Relaxed crystal structures

NaCo2GaSe4 (I-42m), relaxed in r2SCAN:
{"group": "I-42m", "cell": {"a": 5.92, "c": 10.885}, "sites": [["Na", "2a", 0, 0, 0], ["Ga", "2b", 0, 0, 0.5], ["Co", "4d", 0, 0.5, 0.25], ["Se", "8i", 0.2742, 0.2742, 0.1378]]}

CuCo4GaSe6 (C222), relaxed in r2SCAN:
{"group": "C222", "cell": {"a": 5.537, "b": 16.587, "c": 5.57}, "sites": [["Cu", "2a", 0, 0, 0], ["Ga", "2c", 0.5, 0, 0.5], ["Co", "4g", 0, 0.3334, 0], ["Co", "4h", 0, 0.168, 0.5], ["Se", "8l", 0.2466, 0.0844, 0.248], ["Se", "4k", 0.25, 0.25, 0.7535]]}

CsCo4GaSe6 (F222), relaxed in r2SCAN:
{"group": "F222", "cell": {"a": 5.631, "b": 17.084, "c": 15.779}, "sites": [["Ga", "4a", 0, 0, 0], ["Cs", "4c", 0.25, 0.25, 0.25], ["Co", "8f", 0, 0.1746, 0], ["Co", "8f", 0, 0.3409, 0], ["Se", "16k", 0.2346, 0.0877, 0.0874], ["Se", "8h", 0.25, 0.25, 0.9101]]}

Co6Ga2Se6S3 (F222), relaxed in r2SCAN:
{"group": "F222", "cell": {"a": 5.428, "b": 16.127, "c": 16.279}, "sites": [["Ga", "8f", 0, 0.3417, 0], ["Co", "8g", 0, 0, 0.3272], ["Co", "16k", 0.0101, 0.1647, 0.1743], ["Se", "16k", 0.2357, 0.0774, 0.0848], ["Se", "8h", 0.25, 0.25, 0.9122], ["S", "4c", 0.25, 0.25, 0.25], ["S", "8i", 0.25, 0.5831, 0.25]]}

Co6Ga2Se7S2 (F222), relaxed in r2SCAN:
{"group": "F222", "cell": {"a": 5.435, "b": 16.39, "c": 16.366}, "sites": [["Ga", "8f", 0, 0.3356, 0], ["Co", "8g", 0, 0, 0.3353], ["Co", "16k", -0.0016, 0.1686, 0.1637], ["Se", "16k", 0.2368, 0.081, 0.0806], ["S", "8h", 0.25, 0.25, 0.9177], ["Se", "4c", 0.25, 0.25, 0.25], ["Se", "8i", 0.25, 0.5844, 0.25]]}

Co6Ga2Se7S2 (P31m), relaxed in r2SCAN:
{"group": "P31m", "cell": {"a": 6.662, "c": 9.441}, "sites": [["Ga", "2b", "1/3", "2/3", 0], ["S", "2b", "1/3", "2/3", 0.2462], ["Se", "1a", 0, 0, 0.2387], ["Co", "3c", 0.3344, 0, 0.3212], ["Se", "3c", 0.3322, 0, 0.5757], ["Co", "3c", 0.6615, 0, 0.6643], ["Se", "3c", 0.6844, 0, 0.9182]]}

Co6Ga2Se7S2 (Cm), relaxed in r2SCAN:
{"group": "Cm", "cell": {"a": 6.648, "b": 11.555, "c": 9.456, "beta": 90.35}, "sites": [["Ga", "4b", 0, 0.334, 0], ["Se", "4b", -0.0044, 0.3323, 0.2586], ["Se", "2a", -0.005, 0, 0.2502], ["Co", "2a", 0.32, 0, 0.3368], ["Co", "4b", 0.8338, 0.1604, 0.3498], ["Se", "2a", 0.3314, 0, 0.5892], ["S", "4b", 0.8322, 0.1656, 0.5889], ["Co", "2a", 0.6734, 0, 0.6634], ["Co", "4b", 0.661, 0.3242, 0.6653], ["Se", "2a", 0.6864, 0, 0.9205], ["Se", "4b", 0.6554, 0.3417, 0.9189]]}
